Relaxed structures: Pm-3m TbZn(111) on Cmce Ga(100)

3 cells of TbZn(111) on 2 of Ga(100), with [11-2] along [01-1]; the film is strained by +3.2% and +0.5% in the plane and −1.0% along its normal. The learned potential PET-MAD placed the film on the substrate, for up to three pairs of terminations. DFT then relaxed up to 6 Å on each side of the interface, with the rest of the substrate held and the rest of the film rigid, and the same atoms of each slab alone.

The interface (48 Ga, 18 Tb and 18 Zn atoms), relaxed in r2SCAN+rVV10:
84
Lattice="4.4828 7.5639 0 -4.4828 7.5639 0 0 0 38.4" pbc="T T F"
Ga -0.219 2.523 7.293
Ga 0.223 5.031 7.299
Ga -2.021 6.302 7.298
Ga 2.462 6.302 7.298
Ga -2.462 8.813 7.298
Ga 2.021 8.813 7.298
Ga -0.219 10.086 7.293
Ga 0.223 12.595 7.299
Ga 0.451 1.16 9.549
Ga -0.444 6.408 9.545
Ga 0.451 8.724 9.549
Ga -1.79 10.186 9.545
Ga 2.692 10.186 9.545
Ga -0.444 13.972 9.545
Ga -2.688 4.936 9.555
Ga 1.794 4.936 9.555
Ga -0.377 2.603 11.767
Ga 0.377 4.961 11.767
Ga -1.864 6.385 11.767
Ga 2.619 6.385 11.767
Ga -2.619 8.743 11.767
Ga 1.864 8.743 11.767
Ga -0.377 10.167 11.767
Ga 0.377 12.525 11.767
Ga 1.878 4.899 13.925
Ga 0.299 8.753 13.908
Ga -0.265 13.96 13.871
Ga -2.528 5.03 13.995
Ga 2.604 10.221 13.961
Ga 0.362 1.2 14.076
Ga -0.367 6.394 14.088
Ga -1.948 10.089 14.053
Ga 2.74 6.488 15.896
Ga 1.742 8.708 16.033
Ga -0.52 10.211 16.149
Ga 0.56 12.494 16.112
Ga -0.411 2.585 16.247
Ga 0.396 4.98 16.206
Ga -1.667 6.272 17.1
Ga -2.749 8.935 17.109
Ga 2.252 5.298 18.027
Ga 0.042 14.21 18.005
Ga 0.144 8.566 18.157
Ga 2.337 9.874 18.226
Ga -1.429 10.487 18.977
Ga 1.597 12.255 19.024
Tb 0.095 3.752 19.204
Ga 0.763 6.678 19.793
Ga 3.814 8.439 19.841
Tb -2.147 7.597 19.883
Tb -0.914 12.95 20.619
Tb 0.931 9.91 20.936
Zn -2.29 10.39 21.406
Zn -2.486 5.088 21.523
Zn 2.184 7.58 21.698
Tb 0.241 5.545 22.438
Tb 0.227 1.046 22.576
Zn -1.173 8.415 23.031
Zn -1.598 3.334 23.374
Zn 3.236 5.967 23.49
Tb -2.777 5.901 24.311
Tb -2.433 10.86 24.337
Tb 1.629 8.343 24.442
Zn 0.414 10.912 25.235
Zn 0.299 5.747 25.396
Zn 0.242 0.758 25.466
Tb -1.236 3.302 26.378
Tb 3.246 5.823 26.378
Tb -1.236 8.344 26.378
Zn 1.752 3.303 27.391
Zn -2.731 5.824 27.391
Zn 1.752 8.346 27.391
Tb 0.255 0.779 28.365
Tb 0.255 5.822 28.365
Tb 0.255 10.864 28.365
Zn -1.233 3.304 29.55
Zn 3.25 5.825 29.55
Zn -1.233 8.347 29.55
Tb 1.734 3.302 30.425
Tb -2.749 5.823 30.425
Tb 1.734 8.344 30.425
Zn 0.194 0.78 31.103
Zn 0.194 5.823 31.103
Zn 0.194 10.865 31.103

The strained slab of Pm-3m TbZn(111) alone (18 Tb and 18 Zn atoms), relaxed in r2SCAN+rVV10:
36
Lattice="4.4828 7.5639 0 -4.4828 7.5639 0 0 0 24" pbc="T T F"
Tb -1.154 3.295 6.683
Tb 3.283 5.821 6.683
Tb -1.19 8.307 6.683
Zn 1.851 3.285 7.531
Zn -2.64 5.802 7.534
Zn 1.846 8.338 7.531
Tb 0.283 0.764 8.602
Tb 0.284 5.809 8.606
Tb 0.283 10.849 8.592
Zn -1.235 3.286 9.602
Zn 3.251 5.807 9.602
Zn -1.233 8.33 9.603
Tb 1.757 3.286 10.587
Tb -2.725 5.808 10.588
Tb 1.758 8.329 10.589
Zn 0.275 0.764 11.585
Zn 0.274 5.809 11.587
Zn 0.273 10.85 11.58
Tb -1.236 3.286 12.613
Tb 3.247 5.808 12.613
Tb -1.236 8.329 12.613
Zn 1.753 3.288 13.626
Zn -2.73 5.809 13.626
Zn 1.753 8.331 13.626
Tb 0.255 0.764 14.6
Tb 0.255 5.806 14.6
Tb 0.255 10.849 14.6
Zn -1.232 3.289 15.785
Zn 3.25 5.81 15.785
Zn -1.232 8.331 15.785
Tb 1.734 3.287 16.661
Tb -2.749 5.808 16.661
Tb 1.734 8.329 16.661
Zn 0.194 0.765 17.338
Zn 0.194 5.807 17.338
Zn 0.194 10.85 17.338

The interface (48 Ga, 18 Tb and 18 Zn atoms), relaxed in r2SCAN+rVV10:
84
Lattice="4.4828 7.5639 0 -4.4828 7.5639 0 0 0 38.4" pbc="T T F"
Ga -0.219 2.523 7.39
Ga 0.223 5.031 7.396
Ga -2.021 6.302 7.395
Ga 2.462 6.302 7.395
Ga -2.462 8.813 7.395
Ga 2.021 8.813 7.395
Ga -0.219 10.086 7.39
Ga 0.223 12.595 7.396
Ga 0.451 1.16 9.646
Ga -0.444 6.408 9.642
Ga 0.451 8.724 9.646
Ga -1.79 10.186 9.642
Ga 2.692 10.186 9.642
Ga -0.444 13.972 9.642
Ga -2.688 4.936 9.652
Ga 1.794 4.936 9.652
Ga -0.377 2.603 11.864
Ga 0.377 4.961 11.864
Ga -1.864 6.385 11.864
Ga 2.619 6.385 11.864
Ga -2.619 8.743 11.864
Ga 1.864 8.743 11.864
Ga -0.377 10.167 11.864
Ga 0.377 12.525 11.864
Ga -2.602 4.962 14.042
Ga 0.338 8.721 14.037
Ga -1.889 10.171 14.04
Ga -0.357 13.963 14.05
Ga 0.359 1.19 14.08
Ga 1.884 4.954 14.088
Ga -0.351 6.359 14.061
Ga 2.592 10.178 14.059
Ga 1.854 8.729 16.217
Ga -0.453 2.623 16.295
Ga 0.449 4.943 16.34
Ga -1.808 6.372 16.264
Ga 2.62 6.389 16.274
Ga -2.668 8.7 16.316
Ga -0.411 10.18 16.26
Ga 0.407 12.495 16.295
Ga -0.028 1.064 18.32
Ga 0.006 6.478 18.408
Ga 0.626 9.066 18.448
Ga -2.476 5.14 18.504
Ga -1.987 9.964 18.49
Ga -0.596 13.567 18.477
Ga 2.69 10.415 19.444
Ga 1.694 4.844 19.533
Zn -3.432 6.697 20.317
Zn -0.86 8.163 20.285
Zn 0.72 2.452 20.393
Tb -0.212 11.216 20.527
Tb 2.625 7.743 20.656
Tb -0.86 5.269 21.098
Zn -2.624 8.289 22.066
Zn 2.073 5.356 22.254
Zn 2.075 10.428 22.252
Tb 0.196 8.117 23.145
Tb 0.534 13.336 23.155
Tb 0.458 2.977 23.265
Zn 3.168 8.185 23.894
Zn -1.057 10.851 23.865
Zn -1.033 5.508 24.189
Tb 1.901 5.683 25.129
Tb 1.818 10.673 25.136
Tb -2.607 8.161 25.195
Zn 0.37 3.125 26.134
Zn 0.37 8.167 26.134
Zn 0.37 13.21 26.134
Tb -1.131 5.645 27.149
Tb 3.352 8.166 27.149
Tb -1.131 10.688 27.149
Zn 1.859 5.647 28.146
Zn -2.623 8.168 28.146
Zn 1.859 10.69 28.146
Tb 0.362 3.125 29.177
Tb 0.362 8.167 29.177
Tb 0.362 13.21 29.177
Zn -1.145 5.646 30.242
Zn 3.338 8.167 30.242
Zn -1.145 10.689 30.242
Tb 1.849 5.649 31.059
Tb -2.634 8.17 31.059
Tb 1.849 10.692 31.059

The strained slab of Pm-3m TbZn(111) alone (18 Tb and 18 Zn atoms), relaxed in r2SCAN+rVV10:
36
Lattice="4.4828 7.5639 0 -4.4828 7.5639 0 0 0 24" pbc="T T F"
Zn 0.455 3.126 6.67
Zn 0.455 8.169 6.67
Zn 0.455 13.211 6.67
Tb -1.094 5.647 7.391
Tb 3.389 8.169 7.391
Tb -1.094 10.69 7.391
Zn 1.887 5.647 8.203
Zn -2.596 8.169 8.203
Zn 1.887 10.69 8.203
Tb 0.378 3.126 9.43
Tb 0.378 8.169 9.43
Tb 0.378 13.211 9.43
Zn -1.114 5.649 10.387
Zn 3.369 8.17 10.387
Zn -1.114 10.691 10.387
Tb 1.874 5.649 11.397
Tb -2.609 8.171 11.397
Tb 1.874 10.692 11.397
Zn 0.37 3.13 12.411
Zn 0.37 8.173 12.411
Zn 0.37 13.215 12.411
Tb -1.132 5.65 13.426
Tb 3.351 8.171 13.426
Tb -1.132 10.693 13.426
Zn 1.859 5.652 14.424
Zn -2.624 8.174 14.424
Zn 1.859 10.695 14.424
Tb 0.361 3.13 15.454
Tb 0.361 8.172 15.454
Tb 0.361 13.215 15.454
Zn -1.145 5.651 16.519
Zn 3.337 8.173 16.519
Zn -1.145 10.694 16.519
Tb 1.848 5.654 17.336
Tb -2.635 8.176 17.336
Tb 1.848 10.697 17.336
